Relaxed structures: I4/mmm XeF2(110) on P42/mnm MgF2(100)

4 cells of XeF2(110) on 6 of MgF2(100), with [1-1-1] along [001]; the film is strained by +2.7% and −0.8% in the plane and −0.2% along its normal. The learned potential PET-MAD placed the film on the substrate, for up to three pairs of terminations. DFT then relaxed up to 6 Å on each side of the interface, with the rest of the substrate held and the rest of the film rigid, and the same atoms of each slab alone.

The interface (152 F, 48 Mg and 28 Xe atoms), relaxed in r2SCAN+rVV10:
228
Lattice="-9.08 0 0 -3.0267 -9.1727 0 0 0 51.84" pbc="T T F"
F -9.081 -7.535 6.666
F -6.054 -7.535 6.666
F -3.028 -7.535 6.666
F -9.081 -2.948 6.666
F -6.054 -2.948 6.666
F -3.028 -2.948 6.666
Mg -10.594 -6.936 7.648
Mg -7.567 -6.936 7.648
Mg -4.541 -6.936 7.648
Mg -7.567 -2.35 7.648
Mg -4.541 -2.35 7.648
Mg -1.514 -2.35 7.648
F -9.08 -5.865 8.495
F -6.054 -5.865 8.495
F -3.027 -5.865 8.495
F -9.08 -1.279 8.495
F -6.054 -1.279 8.495
F -3.027 -1.279 8.495
F -10.594 -8.22 9.108
F -7.567 -8.22 9.108
F -4.541 -8.22 9.108
F -7.567 -3.634 9.108
F -4.541 -3.634 9.108
F -1.514 -3.634 9.108
Mg -9.081 -9.17 9.986
Mg -6.054 -9.17 9.986
Mg -3.028 -9.17 9.986
Mg -9.081 -4.583 9.986
Mg -6.054 -4.583 9.986
Mg -3.028 -4.583 9.986
F -10.594 -5.513 10.874
F -7.567 -5.513 10.874
F -4.54 -5.513 10.874
F -7.567 -0.927 10.874
F -4.54 -0.927 10.874
F -1.514 -0.927 10.874
F -9.08 -7.798 11.395
F -6.053 -7.798 11.395
F -3.027 -7.798 11.395
F -9.08 -3.212 11.395
F -6.053 -3.212 11.395
F -3.027 -3.212 11.395
Mg -10.593 -6.88 12.296
Mg -7.567 -6.88 12.296
Mg -4.54 -6.88 12.296
Mg -7.567 -2.293 12.296
Mg -4.54 -2.293 12.296
Mg -1.513 -2.293 12.296
F -9.08 -5.975 13.2
F -6.053 -5.975 13.2
F -3.027 -5.975 13.2
F -9.08 -1.388 13.2
F -6.053 -1.388 13.2
F -3.027 -1.388 13.2
F -10.593 -8.268 13.684
F -7.567 -8.268 13.684
F -4.54 -8.268 13.684
F -7.567 -3.682 13.684
F -4.54 -3.682 13.684
F -1.513 -3.682 13.684
Mg -9.08 -4.586 14.589
Mg -6.053 -4.586 14.589
Mg -3.027 -4.586 14.589
Mg -6.053 0 14.589
Mg -3.027 0 14.589
Mg 0 0 14.589
F -10.593 -5.491 15.494
F -7.567 -5.491 15.494
F -4.54 -5.491 15.494
F -7.567 -0.905 15.494
F -4.54 -0.905 15.494
F -1.513 -0.905 15.494
F -9.08 -7.784 15.977
F -6.053 -7.784 15.977
F -3.027 -7.784 15.977
F -9.08 -3.198 15.977
F -6.053 -3.198 15.977
F -3.027 -3.198 15.977
Mg -10.593 -6.88 16.882
Mg -7.567 -6.88 16.882
Mg -4.54 -6.88 16.882
Mg -7.567 -2.293 16.882
Mg -4.54 -2.293 16.882
Mg -1.513 -2.293 16.882
F -9.08 -5.975 17.787
F -6.053 -5.975 17.787
F -3.027 -5.975 17.787
F -9.08 -1.388 17.787
F -6.053 -1.388 17.787
F -3.027 -1.388 17.787
F -10.593 -8.268 18.27
F -7.567 -8.268 18.27
F -4.54 -8.268 18.27
F -7.567 -3.682 18.27
F -4.54 -3.682 18.27
F -1.513 -3.682 18.27
Mg -9.08 -4.586 19.175
Mg -6.053 -4.586 19.175
Mg -3.027 -4.586 19.175
Mg -6.053 0 19.175
Mg -3.027 0 19.175
Mg 0 0 19.175
F -10.586 -5.511 20.05
F -4.545 -5.518 20.038
F -7.566 -5.501 20.071
F -7.559 -0.923 20.092
F -4.542 -0.928 20.084
F -1.516 -0.929 20.07
F -9.057 -7.802 20.608
F -6.074 -7.802 20.599
F -3.023 -7.821 20.587
F -9.059 -3.236 20.618
F -6.043 -3.217 20.629
F -3.046 -3.232 20.615
Mg -10.569 -6.876 21.46
Mg -4.553 -6.869 21.451
Mg -7.567 -6.83 21.521
Mg -7.542 -2.295 21.537
Mg -4.553 -2.276 21.535
Mg -1.514 -2.316 21.47
F -3.011 -5.927 22.241
F -6.035 -5.885 22.336
F -9.091 -1.367 22.346
F -9.095 -5.888 22.378
F -6.049 -1.298 22.436
F -3.013 -1.349 22.366
F -4.556 -8.17 22.91
F -10.623 -8.133 22.968
F -7.558 -8.132 22.999
F -7.517 -3.567 23.046
F -4.508 -3.591 23.021
F -1.531 -3.582 22.968
Mg -3.019 -4.712 23.691
Mg -0.025 -0.039 23.714
Mg -3.042 -0.032 23.772
Mg -9.089 -9.102 23.921
Mg -5.995 -4.679 23.909
Mg -9.043 -4.589 23.897
F -4.429 -5.621 24.596
F -7.537 -5.455 24.724
F -10.63 -5.33 24.731
F -7.654 -0.651 24.778
F -4.507 -0.696 24.806
F -1.512 -0.617 24.757
F -9.205 -3.153 25.423
F -9.198 -7.759 25.53
F -5.515 -3.594 25.628
Xe -1.718 -2.844 26.705
Xe -10.764 -7.349 26.815
Xe -6.433 -2.332 26.948
F -5.349 -8.675 27.269
Xe -6.453 -7 27.384
F -7.612 -5.36 27.557
F -3.26 -2.579 27.913
F -3.172 -6.903 28.039
F -7.353 -1.052 28.156
F -9.665 -7.945 30.146
F -5.87 -3.337 30.147
F -5.108 -7.904 30.218
F -1.324 -3.347 30.208
Xe -8.873 -4.654 30.325
Xe -4.322 -4.624 30.344
F -7.357 -5.974 30.411
Xe -5.124 -0.092 30.352
Xe -0.599 -0.091 30.386
F -2.783 -5.889 30.544
F -3.606 -1.385 30.524
F -8.225 -1.45 30.623
F -9.238 -8.248 33.317
F -4.698 -8.248 33.317
Xe -10.765 -6.923 33.316
Xe -6.225 -6.923 33.316
F -7.752 -5.596 33.318
F -3.212 -5.596 33.318
F -9.994 -3.662 33.317
F -5.454 -3.662 33.317
Xe -6.982 -2.337 33.316
Xe -2.442 -2.337 33.316
F -8.509 -1.01 33.318
F -3.969 -1.01 33.318
F -9.644 -7.89 36.219
F -5.104 -7.89 36.219
F -7.346 -5.955 36.218
F -2.806 -5.955 36.218
Xe -8.874 -4.63 36.218
Xe -4.334 -4.63 36.218
F -5.861 -3.303 36.219
F -1.321 -3.303 36.219
F -8.103 -1.369 36.218
F -3.563 -1.369 36.218
Xe -5.09 -0.043 36.218
Xe -0.55 -0.043 36.218
F -9.238 -8.248 39.12
F -4.698 -8.248 39.12
Xe -10.765 -6.923 39.119
Xe -6.225 -6.923 39.119
F -7.752 -5.596 39.12
F -3.212 -5.596 39.12
F -9.994 -3.662 39.12
F -5.454 -3.662 39.12
Xe -6.982 -2.337 39.119
Xe -2.442 -2.337 39.119
F -8.509 -1.01 39.12
F -3.969 -1.01 39.12
F -9.66 -7.881 42.095
F -5.12 -7.881 42.095
F -7.346 -5.955 42.088
F -2.806 -5.955 42.088
Xe -8.885 -4.629 42.076
Xe -4.345 -4.629 42.076
F -5.877 -3.295 42.095
F -1.337 -3.295 42.095
F -8.102 -1.369 42.088
F -3.562 -1.369 42.088
Xe -5.101 -0.043 42.076
Xe -0.561 -0.043 42.076
F -9.235 -8.248 45.103
F -4.695 -8.248 45.103
Xe -10.769 -6.925 45.063
Xe -6.229 -6.925 45.063
F -7.761 -5.598 45.079
F -3.221 -5.598 45.079
F -9.992 -3.662 45.103
F -5.452 -3.662 45.103
Xe -6.986 -2.339 45.063
Xe -2.446 -2.339 45.063
F -8.518 -1.012 45.079
F -3.978 -1.012 45.079

The strained slab of I4/mmm XeF2(110) alone (56 F and 28 Xe atoms), relaxed in r2SCAN+rVV10:
84
Lattice="-9.08 0 0 -3.0267 -9.1727 0 0 0 32" pbc="T T F"
F -9.207 -8.252 7.188
F -4.669 -8.256 7.184
Xe -10.724 -6.931 7.196
Xe -6.186 -6.936 7.197
F -7.706 -5.618 7.188
F -3.164 -5.614 7.193
F -9.965 -3.668 7.181
F -5.426 -3.657 7.193
Xe -6.943 -2.338 7.203
Xe -2.405 -2.348 7.188
F -8.464 -1.021 7.194
F -3.921 -1.029 7.183
F -9.607 -7.91 10.139
F -5.064 -7.907 10.148
F -7.317 -5.962 10.146
F -2.771 -5.956 10.143
Xe -8.844 -4.645 10.145
Xe -4.299 -4.641 10.145
F -5.821 -3.323 10.143
F -1.29 -3.332 10.145
F -3.535 -1.37 10.139
Xe -5.059 -0.057 10.134
Xe -0.518 -0.052 10.148
F -8.072 -1.366 10.15
F -9.201 -8.258 13.101
F -4.661 -8.258 13.101
Xe -10.729 -6.933 13.101
Xe -6.189 -6.933 13.101
F -7.716 -5.606 13.101
F -3.176 -5.606 13.101
F -9.958 -3.672 13.101
F -5.418 -3.672 13.101
Xe -6.946 -2.346 13.101
Xe -2.406 -2.346 13.101
F -8.473 -1.02 13.101
F -3.933 -1.02 13.101
F -9.608 -7.899 16.003
F -5.068 -7.899 16.003
F -7.31 -5.965 16.002
F -2.77 -5.965 16.002
Xe -8.837 -4.639 16.002
Xe -4.297 -4.639 16.002
F -5.824 -3.313 16.003
F -1.284 -3.313 16.003
F -8.066 -1.378 16.002
F -3.526 -1.378 16.002
Xe -5.054 -0.053 16.002
Xe -0.514 -0.053 16.002
F -9.201 -8.258 18.904
F -4.661 -8.258 18.904
Xe -10.729 -6.933 18.903
Xe -6.189 -6.933 18.903
F -7.716 -5.606 18.904
F -3.176 -5.606 18.904
F -9.958 -3.672 18.904
F -5.418 -3.672 18.904
Xe -6.946 -2.346 18.903
Xe -2.406 -2.346 18.903
F -8.473 -1.02 18.904
F -3.933 -1.02 18.904
F -9.624 -7.891 21.879
F -5.084 -7.891 21.879
F -7.309 -5.964 21.872
F -2.769 -5.964 21.872
Xe -8.848 -4.638 21.86
Xe -4.308 -4.638 21.86
F -5.84 -3.304 21.879
F -1.3 -3.304 21.879
F -8.066 -1.378 21.872
F -3.526 -1.378 21.872
Xe -5.065 -0.052 21.86
Xe -0.525 -0.052 21.86
Xe -10.733 -6.935 24.847
Xe -6.193 -6.935 24.847
Xe -6.949 -2.348 24.847
Xe -2.409 -2.348 24.847
F -9.199 -8.258 24.887
F -4.659 -8.258 24.887
F -7.725 -5.608 24.863
F -3.185 -5.608 24.863
F -9.955 -3.671 24.887
F -5.415 -3.671 24.887
F -8.481 -1.021 24.863
F -3.941 -1.021 24.863
